Relaxed structures: Ia-3 La2O3(110) on Cmc21 ZrGeTe4(010)

2 cells of La2O3(110) on 4 of ZrGeTe4(010), with [001] along [001]; the film is strained by −0.3% and −2.1% in the plane and +1.5% along its normal. The learned potential PET-MAD placed the film on the substrate, for up to three pairs of terminations. DFT then relaxed up to 6 Å on each side of the interface, with the rest of the substrate held and the rest of the film rigid, and the same atoms of each slab alone.

The interface (24 Ge, 80 La, 120 O, 96 Te and 24 Zr atoms), relaxed in r2SCAN+rVV10:
344
Lattice="0 11.0912 0 -15.9805 0 0 0 0 57.6" pbc="T T F"
Te -15.974 10.726 6.904
Te -11.979 10.726 6.904
Te -7.984 10.726 6.904
Te -3.989 10.726 6.904
Te -15.978 2.08 8.142
Te -11.983 2.08 8.142
Te -7.988 2.08 8.142
Te -3.993 2.08 8.142
Te -13.988 8.044 8.498
Te -9.992 8.044 8.498
Te -5.997 8.044 8.498
Te -2.002 8.044 8.498
Zr -13.981 0.023 9.025
Zr -9.986 0.023 9.025
Zr -5.991 0.023 9.025
Zr -1.996 0.023 9.025
Te -13.984 4.697 10.144
Te -9.989 4.697 10.144
Te -5.994 4.697 10.144
Te -1.999 4.697 10.144
Ge -11.987 7.691 10.26
Ge -7.992 7.691 10.26
Ge -3.997 7.691 10.26
Ge -0.001 7.691 10.26
Ge -13.983 2.131 10.944
Ge -9.988 2.131 10.944
Ge -5.993 2.131 10.944
Ge -1.998 2.131 10.944
Te -15.978 10.258 11.062
Te -11.983 10.258 11.062
Te -7.987 10.258 11.062
Te -3.992 10.258 11.062
Zr -11.985 5.552 12.169
Zr -7.99 5.552 12.169
Zr -3.995 5.552 12.169
Zr 0 5.552 12.169
Te -11.985 2.52 12.688
Te -7.99 2.52 12.688
Te -3.995 2.52 12.688
Te 0 2.52 12.688
Te -13.983 7.613 13.02
Te -9.988 7.613 13.02
Te -5.993 7.613 13.02
Te -1.998 7.613 13.02
Te -13.983 5.219 14.353
Te -9.988 5.219 14.353
Te -5.993 5.219 14.353
Te -1.998 5.219 14.353
Te -13.983 10.764 14.946
Te -9.988 10.764 14.946
Te -5.993 10.764 14.946
Te -1.998 10.764 14.946
Te -13.983 2.068 16.279
Te -9.988 2.068 16.279
Te -5.993 2.068 16.279
Te -1.998 2.068 16.279
Te -11.985 8.065 16.611
Te -7.99 8.065 16.611
Te -3.995 8.065 16.611
Te 0 8.065 16.611
Zr -11.985 0.006 17.13
Zr -7.99 0.006 17.13
Zr -3.995 0.006 17.13
Zr 0 0.006 17.13
Te -11.985 4.695 18.263
Te -7.99 4.695 18.263
Te -3.995 4.695 18.263
Te 0 4.695 18.263
Ge -13.983 7.665 18.362
Ge -9.988 7.665 18.362
Ge -5.993 7.665 18.362
Ge -1.998 7.665 18.362
Ge -11.985 2.119 19.064
Ge -7.99 2.119 19.064
Ge -3.995 2.119 19.064
Ge 0 2.119 19.064
Te -13.983 10.241 19.163
Te -9.988 10.241 19.163
Te -5.993 10.241 19.163
Te -1.998 10.241 19.163
Zr -13.983 5.552 20.297
Zr -9.988 5.552 20.297
Zr -5.993 5.552 20.297
Zr -1.998 5.552 20.297
Te -13.983 2.52 20.815
Te -9.988 2.52 20.815
Te -5.993 2.52 20.815
Te -1.998 2.52 20.815
Te -11.985 7.613 21.147
Te -7.99 7.613 21.147
Te -3.995 7.613 21.147
Te 0 7.613 21.147
Te -11.985 5.219 22.481
Te -7.99 5.219 22.481
Te -3.995 5.219 22.481
Te 0 5.219 22.481
Te -11.985 10.764 23.074
Te -7.99 10.764 23.074
Te -3.995 10.764 23.074
Te 0 10.764 23.074
Te -11.985 2.068 24.407
Te -7.99 2.068 24.407
Te -3.995 2.068 24.407
Te 0 2.068 24.407
Te -13.983 8.065 24.739
Te -9.988 8.065 24.739
Te -5.993 8.065 24.739
Te -1.998 8.065 24.739
Zr -9.988 11.088 25.249
Zr -5.989 11.085 25.246
Zr -1.995 11.077 25.233
Zr -13.986 11.075 25.251
Te -13.931 4.659 26.419
Te -6.015 4.718 26.416
Te -1.996 4.692 26.372
Te -9.968 4.71 26.456
Ge -15.971 7.638 26.479
Ge -11.972 7.649 26.521
Ge -7.993 7.681 26.524
Ge -4.007 7.676 26.49
Ge -6.035 2.126 27.127
Ge -1.989 2.112 27.117
Ge -13.931 2.084 27.18
Ge -9.974 2.122 27.19
Te -11.992 10.24 27.259
Te -0.015 10.215 27.27
Te -7.99 10.269 27.255
Te -3.974 10.251 27.264
Zr -15.959 5.474 28.413
Zr -4.022 5.562 28.433
Zr -11.966 5.526 28.515
Zr -7.973 5.612 28.512
Te -0.007 2.441 28.904
Te -7.959 2.549 28.946
Te -4.006 2.522 28.861
Te -11.949 2.475 28.97
Te -10.003 7.723 29.144
Te -5.981 7.733 29.058
Te -14.01 7.561 29.173
Te -1.969 7.529 29.307
Te -2 4.934 30.463
Te -13.952 5.014 30.699
Te -9.934 5.193 30.675
Te -5.954 5.346 30.782
O -9.8 3.52 31.933
O -13.773 3.245 32.007
O -6.017 3.652 32.009
La -4.119 2.133 32.268
La -12.151 7.987 32.337
O -1.79 9.217 32.306
La -7.895 2.054 32.449
O -13.931 9.503 32.375
La -15.94 2.263 32.496
La -7.891 7.856 32.506
La -15.832 7.964 32.451
La -11.657 2.157 32.624
O -2.033 1.361 32.657
La -3.592 7.829 32.669
O -5.797 8.623 32.668
O -9.756 0.769 32.77
O -5.873 0.927 32.914
O -1.573 6.472 32.965
O -10.1 7.161 33.176
O -13.748 6.782 33.312
O -3.868 3.323 34.232
O -0.057 3.785 34.198
La -9.686 5.086 34.151
La -1.689 10.583 34.164
O -15.588 0.928 34.285
O -7.573 6.355 34.278
O -8.076 9.351 34.288
O -7.965 3.307 34.442
O -11.688 3.771 34.386
La -5.874 4.697 34.382
La -13.865 4.781 34.418
O -11.85 9.061 34.386
La -5.861 10.198 34.434
O -12.162 0.909 34.518
O -4.165 6.325 34.53
La -13.884 10.306 34.507
O -15.95 8.98 34.611
O -3.651 9.298 34.592
La -2.103 5.041 34.653
La -10.094 10.565 34.697
O -5.823 0.831 36.214
O -10.005 6.087 36.25
O -13.822 6.299 36.235
La -8.101 7.744 36.228
O -2.036 0.691 36.279
La -0.106 2.239 36.252
O -9.735 1.133 36.41
O -1.753 6.642 36.417
La -11.887 7.74 36.406
La -3.891 2.232 36.466
La -11.849 2.273 36.464
O -13.987 3.365 36.498
La -3.88 7.764 36.475
O -5.754 3.863 36.615
O -6.037 8.877 36.562
La -7.658 2.258 36.686
O -1.929 3.648 36.749
La -15.651 7.789 36.695
O -13.699 9.296 36.737
O -9.92 9.151 36.779
O -12.072 0.685 38.349
La -13.658 5.01 38.261
O -4.081 6.231 38.349
La -5.668 10.556 38.261
O -15.773 1.126 38.365
O -11.578 3.66 38.421
O -7.783 6.672 38.365
O -3.587 9.205 38.421
La -9.873 5.329 38.503
La -1.88 5.305 38.497
La -9.871 10.85 38.497
La -1.883 10.874 38.503
O -7.676 0.682 38.646
O -3.979 1.135 38.636
O -8.167 3.656 38.581
O -15.666 6.227 38.646
O -11.97 6.68 38.636
O -0.177 9.202 38.581
La -6.086 5.002 38.736
La -14.076 10.547 38.736
O -1.83 3.651 40.235
O -9.82 9.197 40.235
La -12.076 2.246 40.297
O -14.018 3.813 40.319
La -4.086 7.792 40.297
O -6.028 9.359 40.319
La -15.867 2.232 40.531
La -7.876 2.23 40.533
O -5.748 3.359 40.455
La -15.867 7.776 40.533
La -7.876 7.778 40.531
O -13.738 8.904 40.455
O -10.01 1.109 40.613
O -2.02 6.654 40.613
O -1.734 0.652 40.741
O -9.724 6.197 40.741
O -13.928 0.815 40.827
La -3.675 2.222 40.77
O -5.938 6.361 40.827
La -11.666 7.767 40.77
La -1.676 5.008 42.327
La -9.666 10.554 42.327
O -11.776 3.338 42.431
O -8.077 3.781 42.416
O -3.786 8.884 42.431
O -0.087 9.327 42.416
O -7.584 0.804 42.484
O -15.574 6.35 42.484
O -4.178 0.81 42.647
La -13.872 4.681 42.563
La -5.888 4.71 42.565
O -12.168 6.355 42.647
La -5.881 10.226 42.563
La -13.878 10.255 42.565
O -15.96 3.333 42.7
O -3.684 3.788 42.71
O -7.97 8.878 42.7
O -11.674 9.334 42.71
La -10.083 5.007 42.804
La -2.093 10.552 42.804
O -13.813 0.816 44.301
O -5.823 6.361 44.301
O -10.022 0.65 44.388
La -8.079 2.209 44.363
O -2.032 6.195 44.388
La -0.089 7.755 44.363
O -1.751 1.112 44.521
O -9.741 6.657 44.521
La -11.87 2.234 44.597
La -3.88 2.241 44.598
La -11.87 7.787 44.598
La -3.88 7.779 44.597
O -6.015 3.358 44.678
O -14.005 8.904 44.678
La -15.661 2.253 44.834
O -13.717 3.812 44.806
La -7.671 7.799 44.834
O -5.727 9.358 44.806
O -9.929 3.651 44.89
O -1.938 9.196 44.89
La -5.67 5.03 46.39
La -13.66 10.576 46.39
O -4.079 0.664 46.459
O -7.764 1.11 46.477
O -3.579 3.667 46.528
O -12.069 6.21 46.459
O -15.754 6.655 46.477
O -11.569 9.213 46.528
La -9.854 5.296 46.608
La -1.893 5.327 46.611
La -1.864 10.842 46.608
La -9.883 10.873 46.611
O -0.175 3.678 46.673
O -8.165 9.223 46.673
O -15.667 0.698 46.765
O -11.975 1.174 46.776
La -14.086 4.997 46.814
O -7.676 6.243 46.765
O -3.985 6.72 46.776
La -6.096 10.543 46.814
La -4.05 2.228 48.402
O -9.757 3.663 48.388
O -5.998 3.792 48.412
La -12.04 7.773 48.402
O -1.767 9.209 48.388
O -13.988 9.337 48.412
O -13.771 3.416 48.632
O -5.781 8.961 48.632
O -2.017 1.06 48.707
La -7.867 2.211 48.666
La -15.921 2.25 48.708
O -10.007 6.606 48.707
La -15.857 7.757 48.666
La -7.931 7.796 48.708
O -9.755 0.635 48.861
La -11.685 2.246 48.947
O -1.764 6.181 48.861
La -3.695 7.792 48.947
O -5.909 0.794 49.005
O -13.899 6.34 49.005
O -15.508 0.659 50.295
O -7.518 6.205 50.295
O -3.672 3.399 50.399
La -9.561 4.937 50.367
O -11.662 8.945 50.399
La -1.571 10.483 50.367
O -0.079 4.005 50.473
O -8.069 9.551 50.473
O -12.11 0.725 50.607
La -13.866 4.712 50.561
La -5.882 4.665 50.559
O -4.12 6.27 50.607
La -13.873 10.21 50.559
La -5.875 10.257 50.561
O -7.902 3.311 50.718
O -11.728 4.079 50.669
O -15.892 8.857 50.718
O -3.737 9.624 50.669
La -2.174 4.986 50.788
La -10.164 10.531 50.788

The strained slab of Ia-3 La2O3(110) alone (80 La and 120 O atoms), relaxed in r2SCAN+rVV10:
200
Lattice="0 11.0912 0 -15.9805 0 0 0 0 32" pbc="T T F"
O -9.747 3.56 6.703
O -1.757 9.106 6.703
La -4.162 2.304 6.772
O -5.953 3.786 6.752
La -12.152 7.85 6.772
O -13.943 9.332 6.752
O -2.027 1.377 7.048
La -15.846 2.28 7.009
La -7.862 2.26 6.976
O -13.726 3.011 6.951
O -10.018 6.923 7.048
La -15.852 7.805 6.978
La -7.855 7.826 7.008
O -5.736 8.557 6.952
O -9.62 0.711 7.245
La -11.543 2.21 7.159
O -1.63 6.256 7.245
La -3.552 7.756 7.158
O -5.785 0.921 7.334
O -13.775 6.467 7.334
La -9.669 5.043 8.53
La -1.679 10.589 8.53
O -15.582 0.841 8.744
O -0.048 3.738 8.73
O -7.592 6.387 8.743
O -8.039 9.283 8.731
O -3.81 3.319 8.776
La -13.811 4.657 8.841
O -11.8 8.864 8.776
La -5.82 10.202 8.841
La -5.856 4.709 8.899
La -13.846 10.254 8.899
O -12.097 0.789 9.021
O -7.935 3.342 9.029
O -11.62 3.729 8.998
O -4.107 6.334 9.021
O -15.925 8.888 9.03
O -3.63 9.275 8.998
La -2.069 5.005 9.144
La -10.059 10.55 9.144
O -5.791 0.768 10.645
O -13.781 6.313 10.645
O -2.004 0.611 10.716
La -0.08 2.182 10.724
O -9.994 6.156 10.716
La -8.07 7.727 10.724
O -9.696 1.081 10.874
La -11.825 2.22 10.945
La -3.86 2.189 10.94
O -1.706 6.626 10.874
La -11.85 7.734 10.94
La -3.834 7.766 10.945
O -13.973 3.318 11.001
O -5.983 8.863 11.001
O -5.7 3.788 11.146
O -13.69 9.333 11.146
La -7.623 2.224 11.165
O -1.892 3.603 11.241
La -15.613 7.769 11.165
O -9.883 9.149 11.241
La -13.628 4.978 12.729
La -5.638 10.524 12.729
O -12.041 0.654 12.816
O -15.743 1.095 12.832
O -4.051 6.199 12.816
O -7.753 6.64 12.832
O -11.547 3.628 12.888
O -3.557 9.174 12.888
O -8.137 3.625 13.049
La -9.843 5.297 12.97
La -1.85 5.273 12.965
O -0.147 9.17 13.049
La -9.841 10.819 12.965
La -1.852 10.843 12.97
O -7.646 0.65 13.114
O -3.949 1.103 13.103
O -15.636 6.196 13.114
O -11.939 6.649 13.103
La -6.056 4.97 13.204
La -14.046 10.516 13.204
O -1.799 3.62 14.703
O -9.79 9.165 14.703
La -12.046 2.214 14.765
O -13.988 3.781 14.787
La -4.055 7.76 14.765
O -5.997 9.327 14.787
O -5.718 3.327 14.922
O -13.708 8.873 14.922
La -15.836 2.2 14.998
La -7.846 2.199 15
La -15.836 7.744 15
La -7.846 7.746 14.998
O -9.98 1.077 15.08
O -1.989 6.623 15.08
O -1.703 0.62 15.209
La -3.645 2.19 15.238
O -9.694 6.166 15.209
La -11.635 7.736 15.238
O -13.897 0.784 15.294
O -5.907 6.329 15.294
La -1.646 4.976 16.794
La -9.636 10.522 16.794
O -11.746 3.307 16.899
O -8.047 3.749 16.883
O -3.756 8.852 16.899
O -0.057 9.295 16.883
O -7.553 0.772 16.952
La -13.841 4.649 17.031
La -5.857 4.678 17.032
O -15.544 6.318 16.952
La -13.848 10.224 17.032
La -5.851 10.195 17.031
O -4.147 0.778 17.114
O -12.138 6.324 17.114
O -15.93 3.301 17.168
O -3.654 3.757 17.177
O -7.94 8.847 17.168
O -11.644 9.302 17.177
La -10.053 4.975 17.272
La -2.063 10.521 17.272
O -13.783 0.784 18.769
La -8.049 2.178 18.83
O -5.792 6.33 18.769
La -0.058 7.723 18.83
O -9.992 0.618 18.856
O -2.002 6.164 18.856
O -1.721 1.08 18.988
O -9.711 6.626 18.988
La -11.84 2.202 19.064
La -3.85 2.21 19.066
O -5.985 3.327 19.146
La -3.85 7.748 19.064
La -11.84 7.755 19.066
O -13.975 8.872 19.146
La -15.631 2.222 19.302
O -13.687 3.781 19.274
La -7.641 7.767 19.302
O -5.697 9.327 19.274
O -9.898 3.619 19.358
O -1.908 9.165 19.358
O -4.049 0.633 20.927
O -7.734 1.078 20.944
La -5.639 4.999 20.858
O -12.039 6.178 20.927
O -15.724 6.624 20.944
La -13.63 10.544 20.858
O -3.549 3.636 20.996
O -11.539 9.181 20.996
O -0.144 3.646 21.14
La -9.824 5.265 21.075
La -1.862 5.296 21.079
O -8.135 9.192 21.14
La -9.853 10.841 21.079
La -1.834 10.81 21.075
O -15.636 0.666 21.233
O -11.945 1.142 21.244
O -7.646 6.212 21.233
O -3.955 6.688 21.244
La -14.056 4.966 21.281
La -6.065 10.511 21.281
La -4.019 2.196 22.87
O -9.727 3.632 22.855
O -5.968 3.76 22.88
La -12.009 7.742 22.87
O -1.737 9.178 22.855
O -13.958 9.306 22.88
La -7.836 2.179 23.134
O -13.741 3.384 23.1
La -15.827 7.725 23.134
O -5.75 8.93 23.1
O -1.987 1.029 23.174
La -15.891 2.219 23.175
O -9.977 6.574 23.174
La -7.901 7.764 23.175
O -9.724 0.604 23.328
O -1.734 6.149 23.328
La -11.655 2.215 23.414
La -3.665 7.76 23.414
O -5.878 0.762 23.472
O -13.869 6.308 23.472
O -15.478 0.628 24.763
La -9.531 4.906 24.834
O -7.487 6.173 24.763
La -1.541 10.451 24.834
O -3.642 3.368 24.866
O -0.049 3.974 24.941
O -11.632 8.913 24.866
O -8.039 9.52 24.941
La -5.852 4.633 25.027
La -13.835 4.68 25.029
La -13.842 10.179 25.027
La -5.845 10.226 25.029
O -12.08 0.693 25.074
O -11.697 4.047 25.137
O -4.09 6.239 25.074
O -3.707 9.593 25.137
O -7.872 3.28 25.186
O -15.862 8.825 25.186
La -2.144 4.954 25.255
La -10.134 10.5 25.255

The interface (24 Ge, 80 La, 120 O, 96 Te and 24 Zr atoms), relaxed in r2SCAN+rVV10:
344
Lattice="0 11.0912 0 -15.9805 0 0 0 0 57.6" pbc="T T F"
Te -15.974 10.726 6.857
Te -11.979 10.726 6.857
Te -7.984 10.726 6.857
Te -3.989 10.726 6.857
Te -15.978 2.08 8.095
Te -11.983 2.08 8.095
Te -7.988 2.08 8.095
Te -3.993 2.08 8.095
Te -13.988 8.044 8.451
Te -9.992 8.044 8.451
Te -5.997 8.044 8.451
Te -2.002 8.044 8.451
Zr -13.981 0.023 8.978
Zr -9.986 0.023 8.978
Zr -5.991 0.023 8.978
Zr -1.996 0.023 8.978
Te -13.984 4.697 10.097
Te -9.989 4.697 10.097
Te -5.994 4.697 10.097
Te -1.999 4.697 10.097
Ge -11.987 7.691 10.213
Ge -7.992 7.691 10.213
Ge -3.997 7.691 10.213
Ge -0.001 7.691 10.213
Ge -13.983 2.131 10.897
Ge -9.988 2.131 10.897
Ge -5.993 2.131 10.897
Ge -1.998 2.131 10.897
Te -15.978 10.258 11.015
Te -11.983 10.258 11.015
Te -7.987 10.258 11.015
Te -3.992 10.258 11.015
Zr -11.985 5.552 12.122
Zr -7.99 5.552 12.122
Zr -3.995 5.552 12.122
Zr 0 5.552 12.122
Te -11.985 2.52 12.64
Te -7.99 2.52 12.64
Te -3.995 2.52 12.64
Te 0 2.52 12.64
Te -13.983 7.613 12.973
Te -9.988 7.613 12.973
Te -5.993 7.613 12.973
Te -1.998 7.613 12.973
Te -13.983 5.219 14.306
Te -9.988 5.219 14.306
Te -5.993 5.219 14.306
Te -1.998 5.219 14.306
Te -13.983 10.764 14.899
Te -9.988 10.764 14.899
Te -5.993 10.764 14.899
Te -1.998 10.764 14.899
Te -13.983 2.068 16.232
Te -9.988 2.068 16.232
Te -5.993 2.068 16.232
Te -1.998 2.068 16.232
Te -11.985 8.065 16.564
Te -7.99 8.065 16.564
Te -3.995 8.065 16.564
Te 0 8.065 16.564
Zr -11.985 0.006 17.083
Zr -7.99 0.006 17.083
Zr -3.995 0.006 17.083
Zr 0 0.006 17.083
Te -11.985 4.695 18.216
Te -7.99 4.695 18.216
Te -3.995 4.695 18.216
Te 0 4.695 18.216
Ge -13.983 7.665 18.315
Ge -9.988 7.665 18.315
Ge -5.993 7.665 18.315
Ge -1.998 7.665 18.315
Ge -11.985 2.119 19.017
Ge -7.99 2.119 19.017
Ge -3.995 2.119 19.017
Ge 0 2.119 19.017
Te -13.983 10.241 19.116
Te -9.988 10.241 19.116
Te -5.993 10.241 19.116
Te -1.998 10.241 19.116
Zr -13.983 5.552 20.25
Zr -9.988 5.552 20.25
Zr -5.993 5.552 20.25
Zr -1.998 5.552 20.25
Te -13.983 2.52 20.768
Te -9.988 2.52 20.768
Te -5.993 2.52 20.768
Te -1.998 2.52 20.768
Te -11.985 7.613 21.101
Te -7.99 7.613 21.101
Te -3.995 7.613 21.101
Te 0 7.613 21.101
Te -11.985 5.219 22.434
Te -7.99 5.219 22.434
Te -3.995 5.219 22.434
Te 0 5.219 22.434
Te -11.985 10.764 23.027
Te -7.99 10.764 23.027
Te -3.995 10.764 23.027
Te 0 10.764 23.027
Te -11.985 2.068 24.36
Te -7.99 2.068 24.36
Te -3.995 2.068 24.36
Te 0 2.068 24.36
Te -13.983 8.065 24.692
Te -9.988 8.065 24.692
Te -5.993 8.065 24.692
Te -1.998 8.065 24.692
Zr -13.987 11.086 25.203
Zr -9.99 11.078 25.204
Zr -5.993 11.078 25.193
Zr -1.995 11.084 25.199
Te -14.01 4.711 26.438
Te -10.037 4.664 26.381
Te -5.991 4.705 26.356
Te -1.967 4.718 26.409
Ge -8.005 7.638 26.437
Ge -3.983 7.668 26.441
Ge -15.972 7.665 26.48
Ge -11.996 7.656 26.471
Ge -13.989 2.11 27.139
Ge -10.04 2.091 27.148
Ge -6.002 2.119 27.077
Ge -1.967 2.12 27.098
Te -11.981 10.247 27.21
Te -7.983 10.223 27.218
Te -4.005 10.248 27.22
Te -0.005 10.26 27.211
Zr -8.027 5.493 28.392
Zr -3.963 5.577 28.412
Zr -12.012 5.547 28.469
Zr 0 5.605 28.506
Te -3.986 2.533 28.818
Te -12.037 2.488 28.93
Te -7.984 2.459 28.862
Te -0.011 2.542 28.899
Te -13.976 7.736 29.045
Te -9.967 7.583 29.144
Te -1.984 7.68 29.084
Te -6.024 7.589 29.183
Te -5.979 5.141 30.518
Te -10.048 4.989 30.61
Te -13.985 5.331 30.774
Te -2.097 5.346 30.851
O -10.174 3.216 31.936
O -13.977 3.674 32.03
La -3.819 1.97 32.183
O -2.256 3.702 32.322
La -11.732 7.82 32.268
La -0.08 2.317 32.358
La -7.993 2.37 32.427
O -5.85 3.17 32.436
La -0.023 7.998 32.433
La -8.038 8.242 32.397
O -5.934 9.512 32.365
O -1.828 0.867 32.525
La -12.286 2.016 32.58
La -4.339 7.797 32.617
O -2.172 8.669 32.558
O -10.254 9.476 32.589
O -14.33 0.95 32.747
O -13.787 8.709 32.795
O -6.459 6.747 33.043
O -9.686 6.778 33.026
O -8.016 0.827 34.039
O -0.008 6.34 34.035
O -4.209 1.002 34.192
La -10.245 4.96 34.16
O -12.232 6.43 34.176
La -2.246 10.392 34.184
O -11.907 0.535 34.332
O -8.178 3.706 34.305
La -14.056 4.922 34.321
La -6.042 4.952 34.336
O -3.913 6.013 34.282
La -14.005 10.42 34.394
La -6.048 10.465 34.444
O -15.943 3.333 34.5
O -12.162 3.419 34.483
O -0.147 9.294 34.483
La -1.871 4.929 34.578
O -7.923 9.011 34.671
O -4.163 9.014 34.712
La -9.86 10.459 34.657
La -7.844 2.167 36.196
La -15.813 7.665 36.198
O -1.969 0.472 36.31
O -14.244 0.934 36.308
O -5.788 3.498 36.339
O -9.974 5.929 36.29
O -6.261 6.445 36.298
La -4.065 1.842 36.446
La -12.074 1.859 36.411
La -12.06 7.332 36.414
La -4.079 7.361 36.417
O -13.754 8.983 36.406
O -2.357 3.51 36.462
O -14.152 5.932 36.497
O -1.857 6.439 36.53
O -10.375 9 36.519
O -6.188 0.539 36.61
O -9.872 0.961 36.591
La -0.288 2.137 36.633
La -8.285 7.668 36.614
O -8.217 3.327 38.239
O -12.009 3.489 38.155
La -6.275 4.894 38.217
O -0.227 8.872 38.239
O -4.019 9.034 38.155
La -14.265 10.439 38.217
O -15.928 3.781 38.375
O -7.937 9.327 38.375
O -12.199 0.485 38.532
La -10.066 4.908 38.45
La -2.075 4.91 38.452
O -4.209 6.031 38.532
La -10.066 10.455 38.452
La -2.075 10.453 38.45
O -0.137 0.779 38.746
O -3.923 0.943 38.661
La -13.855 4.918 38.69
O -8.127 6.324 38.746
O -11.913 6.488 38.661
La -5.864 10.464 38.69
La -11.855 2.132 40.246
La -3.865 7.677 40.246
O -2.276 3.359 40.335
O -10.266 8.904 40.335
O -9.773 0.79 40.404
O -5.975 3.802 40.351
O -1.783 6.336 40.404
O -13.965 9.347 40.351
La -0.087 2.43 40.484
La -8.07 2.459 40.483
La -8.077 7.976 40.484
La -0.08 8.005 40.483
O -6.367 0.784 40.566
O -13.863 3.352 40.629
O -10.159 3.807 40.62
O -14.357 6.33 40.566
O -5.873 8.897 40.629
O -2.169 9.353 40.62
La -4.282 2.133 40.724
La -12.273 7.679 40.724
O -0.022 0.778 42.221
O -8.012 6.324 42.221
O -12.211 0.944 42.308
La -2.278 4.931 42.282
O -4.221 6.49 42.308
La -10.268 10.476 42.282
O -3.94 0.482 42.44
O -11.931 6.028 42.44
La -14.059 4.899 42.518
La -6.069 4.906 42.517
La -6.069 10.444 42.518
La -14.06 10.452 42.517
O -0.214 3.781 42.598
O -8.204 9.327 42.598
O -7.916 3.327 42.726
O -15.906 8.873 42.726
O -4.127 3.489 42.81
La -9.86 4.887 42.754
O -12.118 9.035 42.81
La -1.87 10.432 42.754
La -15.847 2.13 44.312
La -7.857 7.675 44.312
O -9.972 0.468 44.415
O -6.27 0.909 44.399
O -1.982 6.014 44.415
O -14.261 6.454 44.399
La -4.07 1.835 44.548
O -13.767 3.48 44.471
La -12.06 7.381 44.548
O -5.776 9.026 44.471
La -12.062 1.811 44.553
O -10.357 3.483 44.631
La -4.072 7.357 44.553
O -2.366 9.029 44.631
O -14.159 0.46 44.686
O -1.875 0.912 44.697
O -6.168 6.005 44.686
O -9.865 6.458 44.697
La -8.275 2.138 44.787
La -0.285 7.684 44.787
O -4.035 3.499 46.266
La -14.274 4.886 46.345
O -12.025 9.045 46.266
La -6.283 10.431 46.345
O -0.222 3.323 46.352
O -8.212 8.869 46.352
O -7.932 3.79 46.509
O -15.922 9.335 46.509
O -4.213 0.471 46.629
La -10.077 4.891 46.558
La -2.063 4.908 46.56
O -12.203 6.016 46.629
La -2.087 10.437 46.558
La -10.053 10.454 46.56
O -11.91 0.941 46.795
La -5.856 4.917 46.773
O -3.92 6.486 46.795
La -13.846 10.463 46.773
O -8.129 0.795 46.856
O -0.138 6.34 46.856
La -3.864 2.095 48.353
La -11.854 7.641 48.353
O -1.815 0.773 48.48
O -10.283 3.382 48.491
O -13.959 3.762 48.47
O -9.805 6.319 48.48
O -2.293 8.927 48.491
O -5.968 9.308 48.47
La -0.058 2.379 48.587
La -8.048 7.925 48.587
La -8.104 2.426 48.659
O -2.11 3.786 48.716
La -0.114 7.971 48.659
O -10.1 9.332 48.716
O -14.308 0.709 48.776
O -5.876 3.366 48.77
O -6.318 6.255 48.776
O -13.867 8.912 48.77
La -12.213 2.047 48.971
La -4.223 7.593 48.971
O -8.127 0.66 50.18
O -0.137 6.206 50.18
O -4.301 0.882 50.261
La -10.355 4.907 50.324
O -12.291 6.428 50.261
La -2.365 10.453 50.324
O -11.897 0.174 50.495
La -14.032 4.846 50.519
La -6.056 4.801 50.507
O -3.907 5.72 50.495
La -14.046 10.347 50.507
La -6.041 10.392 50.519
O -8.17 4.095 50.563
O -0.179 9.641 50.563
O -15.95 3.318 50.716
La -1.762 4.786 50.731
O -7.959 8.864 50.716
La -9.753 10.331 50.731
O -12.144 3.542 50.77
O -4.153 9.088 50.77
